Relaxed structures from a DFT study of these cases:
- an O vacancy with added H near the interface of HfO2/SiO2 on Si0.75Ge0.25(001) strained to Si
- an O vacancy near the interface of HfO2/SiO2 on Si0.75Ge0.25(001) strained to Si

They can include metastable forms and reference structures, such as a clean host or a free molecule. Learned potentials proposed many of the starting structures, and made any amorphous part.

A periodic cell (Ge22H5Hf33O129Si100, net moment 1 μB), relaxed in HSE06:
289
Lattice="10.8885 0 0 0 10.8885 0 1.0626 -0.3853 38.1647" pbc="T T T"
O 2.842 2.773 0.097
O 8.311 8.147 0.142
Si 4.049 3.864 0.226
Si 9.48 9.275 0.201
Si 1.6 1.751 0.334
Si 2.002 7.072 0.291
Si 4.065 9.402 0.275
Si 7.206 6.992 0.401
Si 7.499 1.808 0.498
Si 9.133 3.573 0.493
Ge 2.829 0.066 1.546
Si 0.246 8.147 1.498
Si 8.518 0.058 1.634
Si 5.676 2.784 1.614
Si 3.073 5.519 1.632
Ge 5.583 8.192 1.622
Ge 8.302 5.399 1.733
Ge 0.064 2.763 1.761
Si 4.293 1.387 2.936
Ge 1.553 4.229 2.985
Si 9.809 6.801 2.953
Si 1.515 9.534 2.968
Ge 7.014 9.626 2.961
Si 6.911 4.106 3.133
Si 4.334 6.819 3.106
Si 9.763 1.304 3.172
Ge 2.926 2.752 4.344
Ge 8.399 8.17 4.332
Si 5.61 0.056 4.364
Si 8.343 2.729 4.417
Si 0.197 5.522 4.425
Si 2.91 8.216 4.359
Si 0.257 -0.03 4.464
Si 5.65 5.491 4.51
Si 6.968 1.385 5.736
Si 1.559 6.874 5.738
Si 1.585 1.387 5.794
Si 4.252 4.123 5.767
Si 9.73 4.114 5.768
Si 7.043 6.848 5.818
Si 9.732 9.535 5.755
Si 4.28 9.568 5.756
Ge 8.349 0.021 7.113
Ge 5.603 2.735 7.125
Si 0.205 2.754 7.145
Ge 2.898 5.501 7.136
Si 5.657 8.221 7.148
Si 2.964 0.065 7.154
Si 8.408 5.486 7.165
Ge 11.059 8.169 7.151
Si 9.726 1.389 8.498
Si 1.54 4.129 8.529
Ge 6.989 4.129 8.527
Si 4.314 6.84 8.508
Ge 1.555 9.594 8.52
Si 7 9.569 8.548
Si 4.286 1.398 8.576
Si 9.72 6.822 8.585
Si 11.022 0.034 9.886
Si 5.687 0.067 9.926
Ge 8.346 2.7 9.936
Si 2.942 2.825 9.888
Si 5.612 5.487 9.911
Si 11.103 5.476 9.931
Ge 2.958 8.196 9.91
Si 8.35 8.211 9.916
Si 1.534 1.432 11.106
Si 9.7 4.132 11.236
Si 6.958 6.854 11.236
Si 4.351 9.59 11.242
Si 4.302 4.146 11.348
Si 1.586 6.828 11.304
Si 9.688 9.569 11.322
Si 6.991 1.363 11.424
Ge 2.94 0.134 12.466
Ge 11.042 2.698 12.529
Ge 8.327 5.511 12.622
Si 11.101 8.205 12.625
Si 2.988 5.569 12.717
Ge 5.64 8.204 12.691
Si 8.333 -0.037 12.81
Si 5.663 2.802 12.775
Si 1.621 9.629 13.837
Ge 1.522 4.14 13.882
Si 4.257 1.378 14.022
Si 9.741 1.36 14.041
Si 9.712 6.891 13.963
Si 7.002 4.219 14.161
Si 4.264 6.948 14.207
Ge 6.983 9.461 14.314
Si 2.609 2.533 15.202
Si 10.845 5.3 15.221
Si 0.514 0.216 15.255
Si 8.691 3.018 15.298
Si 3.214 8.803 15.327
Si 5.011 10.457 15.339
Si 5.996 5.954 15.493
O 1.542 1.406 15.703
O 9.785 4.155 15.778
Si 7.348 7.863 16.176
H 0.72 5.908 16.328
O 8.173 2.216 16.625
O 3.092 3.286 16.552
H 5.288 0.002 16.738
O 11.128 10.292 16.655
O 2.396 8.673 16.779
O 5.281 5.475 16.902
O 8.687 7.728 17.138
H 6.343 8.46 17.114
Si 1.179 9.372 17.622
Si 7.9 2.679 18.15
Si 2.643 3.345 18.101
O 6.532 3.538 18.09
O 1.125 3.943 18.236
O 10.09 5.833 18.229
O 11.068 8.262 18.244
Si 5.38 4.651 18.274
Si 9.709 7.394 18.352
O 9.286 3.387 18.645
O 2.707 1.861 18.718
O 3.886 4.19 18.74
Si 10.558 4.408 18.835
O 1.856 10.244 18.811
O 7.49 1.438 19.079
O 5.972 5.56 19.476
Si 2.048 0.731 19.652
O 8.997 7.674 19.81
O 0.571 1.292 20.052
O 6.697 10.03 20.127
Si 7.552 0.51 20.389
O 10.766 4.618 20.41
O 9.146 0.232 20.598
O 2.917 0.528 20.994
Si 6.399 5.151 20.983
Si 10.404 1.009 21.214
O 7.839 4.492 21.251
Si 9.202 7.939 21.397
Hf 6.017 8.754 21.449
O 5.288 4.125 21.6
O 6.392 6.619 21.691
O 7.078 1.178 21.772
O 3.26 5.725 21.828
O 10.365 8.903 21.765
Hf 9.722 4.422 22.003
O 4.172 8.19 22.04
O 10.033 2.372 22.081
O 7.862 8.519 22.215
O 2.858 3.113 22.314
O 9.329 6.532 22.25
O 1.575 7.676 22.298
Si 3.893 4.333 22.352
O 11.065 0.243 22.482
Si 3.031 7.156 22.528
O 5.435 10.216 22.723
Hf 3.131 1.003 22.904
O 11.286 4.776 23.319
Hf 0.712 9.201 23.278
O 2.609 9.928 23.429
Hf 7.584 6.602 23.506
Hf 6.587 0.816 23.665
O 4.889 1.889 23.712
O 1.595 1.789 23.874
O 3.845 4.558 24.007
O 6.476 4.971 23.989
Hf 10.445 1.506 24.111
O 8.861 4.83 24.122
O 8.412 1.944 24.163
O 3.358 7.174 24.2
O 5.887 7.572 24.222
Hf 1.848 3.796 24.338
Hf 4.455 9.162 24.281
O 11.477 7.795 24.811
Hf 10.433 6.003 24.894
O 10.651 10.572 24.887
O 8.741 7.413 24.952
O 6.227 10.126 25.042
O 3.716 0.293 25.226
Hf 7.502 3.57 25.178
Hf 5.045 5.879 25.152
O 11.012 3.025 25.417
O 1.381 5.45 25.621
O 6.572 1.645 25.672
Hf 4.536 2.15 25.849
O 2.717 2.973 26.053
O 5.586 3.97 26.095
Hf 2.164 7.284 26.168
O 3.713 8.741 26.179
O 6.706 6.233 26.488
O 3.76 5.994 26.669
O 8.614 9.737 26.677
O 9.797 5.967 26.771
Hf 8.307 7.55 26.947
Hf 10.534 10.394 26.945
Hf 6.832 10.615 26.904
O 1.462 0.739 27.015
O 1.286 9.087 27.028
O 7.989 3.721 27.071
Hf 3.025 10.438 27.065
O 9.934 1.422 27.198
Hf 0.944 2.678 27.321
O 4.694 0.874 27.501
O 6.507 8.797 27.716
Hf 6.517 4.889 28.059
O 1.949 6.871 28.225
O 9.98 7.906 28.18
O 7.262 1.11 28.333
O 10.391 3.88 28.358
Hf 8.878 2.464 28.535
O 2.246 3.756 28.479
O 4.912 3.661 28.639
Hf 3.387 5.438 28.653
O 8.032 6.143 28.707
Hf 9.965 5.825 28.906
O 5.224 6.373 29.004
O 2.779 9.685 29.029
O 10.629 10.298 29.025
Hf 0.839 8.479 29.132
Hf 5.598 1.853 29.356
O 0.926 1.837 29.515
Hf 5.772 8.311 29.546
O 7.304 3.432 29.565
O 5.407 10.461 29.805
O 3.734 1.481 30.054
O 11.073 6.906 30.268
O 9.272 1.838 30.424
Hf 2.359 2.942 30.361
O 2.894 5.079 30.535
O 7.386 8.199 30.527
Hf 10.897 0.454 30.738
Hf 3.611 10.34 30.678
O 9.55 4.618 30.908
O 0.911 9.329 31.039
O 4.418 8.458 31.052
O 5.86 2.465 31.399
Hf 7.934 3.21 31.554
O 1.952 0.818 31.757
O 1.068 3.656 31.822
Si 10.589 4.466 32.123
Si 7.722 8.382 32.093
O 3.516 3.36 32.217
O 7.079 4.894 32.237
O 9.179 7.817 32.349
Hf 11.169 7.835 32.296
O 9.887 0.068 32.434
O 2.405 7.186 32.416
O 7.475 9.923 32.485
Hf 2.523 5.16 32.615
Si 4.836 2.571 32.667
O 7.822 1.678 32.79
O 11.248 5.782 32.77
O 6.514 7.562 32.903
O 3.221 9.814 32.856
O 4.257 1.093 33.037
Si 8.42 0.22 33.086
Si 2.75 0.448 33.147
O 4.739 5.926 33.098
Hf 4.064 7.927 33.116
O 9.776 3.56 33.231
Si 6.387 5.914 33.242
O 5.434 3.287 34.003
O 11.194 8.692 34.086
O 1.926 0.762 34.461
O 2.447 5.181 34.576
O 8.271 0.043 34.709
O 7.196 5.821 34.655
Si 9.988 3.409 34.889
O 3.428 7.588 34.971
O 11.514 2.861 35.229
O 8.8 2.476 35.421
O 9.634 4.884 35.429
O 9.272 7.439 35.399
O 3.491 2.509 35.486
Si 5.115 2.768 35.53
Si 10.764 8.116 35.52
Si 1.96 1.933 35.589
Si 8.494 6.038 35.616
Si 2.45 6.431 35.595
Si 7.81 1.218 35.715
O 6.2 1.544 35.66
O 11.834 6.963 35.879
O 5.445 3.76 36.783
O 10.816 9.189 36.769
O 1.87 1.243 37.049
O 2.853 5.865 37.067
O 7.873 5.979 37.113
O 8.116 0.766 37.224
H 5.777 9.592 37.233
H 10.686 3.62 37.338
O 4.007 7.928 37.971
